Relaxed structures: Pm-3m Ni3Si(100) on Fm-3m MgO(100)

4 cells of Ni3Si(100) on 5 of MgO(100), with [001] along [01-3]; the film is strained by −4.3% and −4.3% in the plane and +4.0% along its normal. The learned potential PET-MAD placed the film on the substrate, for up to three pairs of terminations. DFT then relaxed up to 6 Å on each side of the interface, with the rest of the substrate held and the rest of the film rigid, and the same atoms of each slab alone.

The interface (45 Mg, 48 Ni, 45 O and 16 Si atoms), relaxed in r2SCAN+rVV10:
154
Lattice="2.9591 5.9181 0 -5.9181 2.9591 0 0 0 44.8" pbc="T T F"
O -1.482 1.479 6.509
Mg -2.962 2.959 6.525
Mg -0.003 2.959 6.525
O -4.441 4.438 6.509
O -1.482 4.438 6.509
O 1.477 4.438 6.509
Mg -2.962 5.918 6.525
Mg -0.003 5.918 6.525
Mg 2.956 5.918 6.525
O -1.482 7.397 6.509
Mg -1.482 1.479 8.613
O -2.962 2.958 8.632
O -0.003 2.959 8.632
Mg -4.441 4.439 8.613
Mg -1.482 4.439 8.613
Mg 1.477 4.439 8.613
O -2.962 5.918 8.632
O -0.003 5.918 8.632
O 2.956 5.918 8.632
Mg -1.482 7.397 8.613
O -1.481 1.479 10.725
Mg -2.961 2.959 10.707
Mg -0.002 2.959 10.707
O -4.44 4.438 10.725
O -1.481 4.438 10.725
O 1.478 4.438 10.725
Mg -2.961 5.918 10.707
Mg -0.002 5.918 10.707
Mg 2.957 5.918 10.707
O -1.481 7.397 10.725
O 0 0 12.808
Mg -1.48 1.48 12.808
O -2.959 2.959 12.808
O 0 2.959 12.808
Mg -4.439 4.439 12.808
Mg -1.48 4.439 12.808
Mg 1.48 4.439 12.808
O -2.959 5.918 12.808
O 0 5.918 12.808
Mg -1.48 7.398 12.808
Mg 0 0 14.9
O -1.48 1.48 14.9
Mg -2.959 2.959 14.9
Mg 0 2.959 14.9
O -4.439 4.439 14.9
O -1.48 4.439 14.9
O 1.48 4.439 14.9
Mg -2.959 5.918 14.9
Mg 0 5.918 14.9
O -1.48 7.398 14.9
O 0 0 16.992
Mg -1.48 1.48 16.992
O -2.959 2.959 16.992
O 0 2.959 16.992
Mg -4.439 4.439 16.992
Mg -1.48 4.439 16.992
Mg 1.48 4.439 16.992
O -2.959 5.918 16.992
O 0 5.918 16.992
Mg -1.48 7.398 16.992
Mg 0 0 19.093
O -1.478 1.48 19.091
Mg -2.96 2.957 19.092
Mg 0.002 2.957 19.092
O -4.438 4.437 19.091
O -1.479 4.438 19.092
O 1.479 4.44 19.091
Mg -2.961 5.919 19.092
Mg 0.002 5.92 19.092
O -1.481 7.397 19.091
O 0 0 21.2
Mg -1.48 1.479 21.193
O -2.967 2.952 21.191
O 0.007 2.951 21.191
Mg -4.439 4.439 21.193
Mg -1.479 4.438 21.179
Mg 1.48 4.438 21.193
O -2.965 5.926 21.191
O 0.008 5.924 21.191
Mg -1.479 7.398 21.193
O -1.479 4.438 23.202
Mg 0 -0.001 23.308
O -1.483 1.459 23.317
Mg -2.952 2.973 23.306
Mg -0.014 2.966 23.307
O -4.458 4.441 23.316
O 1.499 4.434 23.317
Mg -2.945 5.91 23.306
Mg -0.007 5.904 23.307
O -1.476 7.417 23.316
Ni -1.302 1.194 25.518
Ni -4.718 4.258 25.519
Ni 1.761 4.609 25.516
Ni -1.653 7.673 25.517
Ni -2.555 3.148 25.876
Ni -0.192 3.355 25.878
Ni -2.762 5.51 25.875
Ni -0.401 5.717 25.877
Ni -2.959 8.869 27.344
Ni -4.435 5.912 27.498
Ni 0.003 7.391 27.498
Si -0.769 2.16 27.622
Si -3.751 3.724 27.621
Ni -1.479 4.432 27.6
Si 0.792 5.138 27.621
Si -2.184 6.704 27.62
Ni 0.671 1.496 29.329
Ni -4.413 2.283 29.329
Ni 1.457 6.58 29.329
Ni -3.626 7.366 29.329
Ni -2.162 2.914 29.369
Ni 0.039 3.747 29.369
Ni -2.995 5.116 29.37
Ni -0.793 5.949 29.369
Si -0.738 2.212 31.165
Si -3.697 3.692 31.165
Ni -1.478 4.431 31.165
Si 0.742 5.171 31.165
Ni -4.437 5.911 31.165
Si -2.217 6.651 31.165
Ni 0.002 7.39 31.165
Ni -2.957 8.87 31.165
Ni -2.217 2.952 32.964
Ni 0.002 3.692 32.964
Ni -5.177 4.431 32.964
Ni -2.957 5.171 32.964
Ni -0.738 5.911 32.964
Ni 1.481 6.651 32.964
Ni -3.697 7.39 32.964
Ni -1.478 8.13 32.964
Si -0.736 2.213 34.749
Si -3.695 3.693 34.749
Si 0.744 5.172 34.749
Si -2.215 6.652 34.749
Ni -1.477 4.432 34.753
Ni -4.436 5.912 34.753
Ni 0.002 7.391 34.753
Ni -2.957 8.871 34.753
Ni -2.218 2.954 36.552
Ni 0.001 3.693 36.553
Ni -5.177 4.433 36.552
Ni -2.958 5.173 36.553
Ni -0.738 5.913 36.552
Ni 1.48 6.652 36.553
Ni -3.697 7.392 36.552
Ni -1.479 8.132 36.553
Si -0.737 2.215 38.248
Si -3.696 3.694 38.248
Si 0.743 5.174 38.248
Si -2.216 6.653 38.248
Ni -1.478 4.433 38.396
Ni -4.437 5.913 38.396
Ni 0.002 7.392 38.396
Ni -2.957 8.872 38.396

The strained slab of Pm-3m Ni3Si(100) alone (48 Ni and 16 Si atoms), relaxed in r2SCAN+rVV10:
64
Lattice="2.9591 5.9181 0 -5.9181 2.9591 0 0 0 25.92" pbc="T T F"
Ni -1.279 1.119 6.601
Ni -2.607 3.142 6.601
Ni -0.192 3.292 6.601
Ni -4.781 4.229 6.601
Ni 1.831 4.621 6.601
Ni -2.758 5.557 6.601
Ni -0.342 5.708 6.601
Ni -1.671 7.731 6.601
Ni -1.475 4.425 8.362
Ni -4.434 5.904 8.361
Ni 0.005 7.384 8.361
Ni -2.955 8.864 8.361
Si -0.735 2.206 8.509
Si -3.694 3.685 8.509
Si 0.744 5.165 8.509
Si -2.215 6.644 8.509
Ni 0.712 1.482 10.225
Ni -4.418 2.237 10.225
Ni -2.183 2.929 10.225
Ni 0.021 3.717 10.225
Ni -2.97 5.133 10.225
Ni -0.767 5.92 10.225
Ni 1.468 6.612 10.225
Ni -3.662 7.368 10.224
Si -0.735 2.205 12.038
Si -3.694 3.685 12.038
Ni -1.475 4.425 12.038
Si 0.745 5.164 12.038
Ni -4.434 5.904 12.038
Si -2.215 6.644 12.038
Ni 0.005 7.384 12.038
Ni -2.954 8.863 12.038
Ni -2.215 2.945 13.837
Ni 0.005 3.685 13.837
Ni -5.174 4.425 13.837
Ni -2.954 5.164 13.837
Ni -0.735 5.904 13.837
Ni 1.484 6.644 13.837
Ni -3.694 7.384 13.837
Ni -1.475 8.123 13.837
Si -0.733 2.207 15.622
Si -3.692 3.686 15.622
Ni -1.474 4.425 15.626
Si 0.747 5.166 15.622
Ni -4.433 5.905 15.626
Si -2.212 6.645 15.622
Ni 0.005 7.385 15.626
Ni -2.954 8.864 15.626
Ni -2.215 2.947 17.425
Ni 0.004 3.687 17.426
Ni -5.174 4.427 17.425
Ni -2.955 5.166 17.426
Ni -0.735 5.906 17.425
Ni 1.483 6.646 17.426
Ni -3.694 7.386 17.425
Ni -1.476 8.125 17.426
Si -0.734 2.208 19.121
Si -3.693 3.687 19.121
Si 0.746 5.167 19.121
Si -2.213 6.646 19.121
Ni -1.475 4.427 19.268
Ni -4.434 5.906 19.268
Ni 0.005 7.386 19.268
Ni -2.954 8.865 19.268

The interface (45 Mg, 48 Ni, 45 O and 16 Si atoms), relaxed in r2SCAN+rVV10:
154
Lattice="2.9591 5.9181 0 -5.9181 2.9591 0 0 0 46.08" pbc="T T F"
O -1.482 1.479 7.008
Mg -2.962 2.959 7.024
Mg -0.003 2.959 7.024
O -4.441 4.438 7.008
O -1.482 4.438 7.008
O 1.477 4.438 7.008
Mg -2.962 5.918 7.024
Mg -0.003 5.918 7.024
Mg 2.956 5.918 7.024
O -1.482 7.397 7.008
Mg -1.482 1.479 9.112
O -2.962 2.958 9.131
O -0.003 2.959 9.131
Mg -4.441 4.439 9.112
Mg -1.482 4.439 9.112
Mg 1.477 4.439 9.112
O -2.962 5.918 9.131
O -0.003 5.918 9.131
O 2.956 5.918 9.131
Mg -1.482 7.397 9.112
O -1.481 1.479 11.224
Mg -2.961 2.959 11.207
Mg -0.002 2.959 11.207
O -4.44 4.438 11.224
O -1.481 4.438 11.224
O 1.478 4.438 11.224
Mg -2.961 5.918 11.207
Mg -0.002 5.918 11.207
Mg 2.957 5.918 11.207
O -1.481 7.397 11.224
O 0 0 13.307
Mg -1.48 1.48 13.307
O -2.959 2.959 13.307
O 0 2.959 13.307
Mg -4.439 4.439 13.307
Mg -1.48 4.439 13.307
Mg 1.48 4.439 13.307
O -2.959 5.918 13.307
O 0 5.918 13.307
Mg -1.48 7.398 13.307
Mg 0 0 15.399
O -1.48 1.48 15.399
Mg -2.959 2.959 15.399
Mg 0 2.959 15.399
O -4.439 4.439 15.399
O -1.48 4.439 15.399
O 1.48 4.439 15.399
Mg -2.959 5.918 15.399
Mg 0 5.918 15.399
O -1.48 7.398 15.399
O 0 0 17.492
Mg -1.48 1.48 17.492
O -2.959 2.959 17.492
O 0 2.959 17.492
Mg -4.439 4.439 17.492
Mg -1.48 4.439 17.492
Mg 1.48 4.439 17.492
O -2.959 5.918 17.492
O 0 5.918 17.492
Mg -1.48 7.398 17.492
O -1.478 1.476 19.593
Mg -5.916 2.96 19.59
Mg -2.956 2.959 19.59
Mg 0.001 2.959 19.593
O -4.434 4.439 19.593
O -1.481 4.438 19.592
O 1.481 4.441 19.592
Mg -2.959 5.918 19.59
Mg 0.002 5.916 19.59
O -1.478 7.397 19.582
Mg -1.478 1.478 21.694
O -2.974 2.943 21.698
O 0.002 2.96 21.674
Mg -4.436 4.436 21.695
Mg -1.479 4.44 21.695
Mg 1.485 4.439 21.695
O -2.938 5.933 21.7
O -0.013 5.934 21.7
Mg -1.475 7.396 21.659
O -2.94 8.857 21.699
Mg -0.015 0.021 23.825
O -1.485 1.483 23.754
Mg -2.934 2.979 23.82
Mg 0.001 2.958 23.777
O -4.442 4.426 23.754
O -1.478 4.449 23.764
O 1.497 4.435 23.755
Mg -2.978 5.895 23.824
Mg 0.032 5.895 23.823
O -1.459 7.392 24.085
Ni -1.422 7.414 26.198
Ni -2.695 4.338 26.59
Ni 1.7 5.818 26.607
Ni 0.126 2.964 26.672
Si -4.993 3.707 26.749
Si -2.045 2.116 26.75
Si -0.533 5.181 26.794
Si -3.534 6.542 26.794
Ni -3.523 2.887 28.384
Ni -4.245 5.112 28.447
Ni -2.017 5.871 28.414
Ni 0.186 6.615 28.41
Ni -2.755 8.07 28.418
Ni -0.552 1.417 28.46
Ni -1.3 3.641 28.507
Ni 0.932 4.387 28.493
Ni -2.794 4.388 30.24
Ni 1.668 5.872 30.245
Ni -1.27 7.333 30.228
Si -2.027 2.176 30.3
Ni 0.208 2.881 30.259
Si -4.991 3.619 30.296
Si -0.554 5.109 30.301
Si -3.497 6.615 30.297
Ni -0.546 1.419 32.062
Ni -3.505 2.898 32.062
Ni -1.286 3.638 32.062
Ni 0.934 4.378 32.062
Ni -4.245 5.118 32.062
Ni -2.025 5.858 32.062
Ni 0.194 6.597 32.062
Ni -2.765 8.077 32.062
Si -2.025 2.159 33.861
Ni 0.194 2.898 33.861
Si -4.984 3.638 33.861
Ni -2.765 4.378 33.861
Si -0.546 5.118 33.861
Ni 1.674 5.858 33.861
Si -3.505 6.597 33.861
Ni -1.286 7.337 33.861
Ni -0.547 1.42 35.645
Ni -3.506 2.9 35.645
Ni -1.287 3.639 35.646
Ni 0.933 4.379 35.645
Ni -4.246 5.119 35.646
Ni -2.026 5.859 35.645
Ni 0.193 6.598 35.646
Ni -2.766 8.078 35.646
Ni 0.192 2.9 37.424
Ni -2.767 4.38 37.424
Ni 1.672 5.859 37.424
Ni -1.287 7.339 37.424
Si -2.025 2.162 37.462
Si -4.984 3.641 37.462
Si -0.545 5.121 37.462
Si -3.504 6.6 37.462
Ni -0.547 1.422 39.162
Ni -3.506 2.902 39.162
Ni -1.288 3.642 39.162
Ni 0.932 4.381 39.162
Ni -4.247 5.121 39.162
Ni -2.027 5.861 39.162
Ni 0.191 6.601 39.162
Ni -2.768 8.08 39.162

The strained slab of Pm-3m Ni3Si(100) alone (48 Ni and 16 Si atoms), relaxed in r2SCAN+rVV10:
64
Lattice="2.9591 5.9181 0 -5.9181 2.9591 0 0 0 25.6" pbc="T T F"
Ni 0.389 2.95 6.485
Ni -2.92 4.315 6.484
Ni 1.519 5.794 6.485
Ni -1.091 7.387 6.484
Si -1.873 2.198 6.607
Si -5.097 3.587 6.608
Si -0.658 5.067 6.609
Si -3.352 6.637 6.608
Ni -0.529 1.413 8.309
Ni -1.264 3.634 8.309
Ni -2.008 5.851 8.31
Ni -2.743 8.072 8.309
Ni -3.482 2.89 8.394
Ni 0.957 4.369 8.395
Ni -4.226 5.108 8.395
Ni 0.213 6.587 8.395
Si -2.046 2.137 10.202
Ni 0.16 2.873 10.156
Si -4.925 3.644 10.201
Ni -2.692 4.387 10.157
Si -0.486 5.124 10.201
Ni 1.747 5.867 10.157
Si -3.525 6.576 10.201
Ni -1.319 7.312 10.156
Ni -0.526 1.411 11.975
Ni -3.485 2.89 11.975
Ni -1.266 3.63 11.975
Ni 0.953 4.37 11.975
Ni -4.225 5.11 11.975
Ni -2.006 5.85 11.975
Ni 0.214 6.589 11.975
Ni -2.745 8.069 11.975
Si -2.006 2.151 13.774
Ni 0.214 2.89 13.774
Si -4.965 3.63 13.774
Ni -2.745 4.37 13.774
Si -0.526 5.11 13.774
Ni 1.693 5.85 13.774
Si -3.485 6.589 13.774
Ni -1.266 7.329 13.774
Ni -0.527 1.412 15.558
Ni -3.486 2.892 15.558
Ni -1.267 3.631 15.559
Ni 0.952 4.371 15.558
Ni -4.226 5.111 15.559
Ni -2.007 5.851 15.558
Ni 0.213 6.59 15.559
Ni -2.746 8.07 15.559
Ni 0.212 2.892 17.337
Ni -2.747 4.372 17.337
Ni 1.691 5.851 17.337
Ni -1.268 7.331 17.337
Si -2.005 2.154 17.375
Si -4.964 3.633 17.375
Si -0.525 5.113 17.375
Si -3.484 6.592 17.375
Ni -0.527 1.414 19.075
Ni -3.487 2.894 19.075
Ni -1.268 3.634 19.075
Ni 0.952 4.373 19.075
Ni -4.228 5.113 19.075
Ni -2.007 5.853 19.075
Ni 0.211 6.593 19.075
Ni -2.748 8.072 19.075
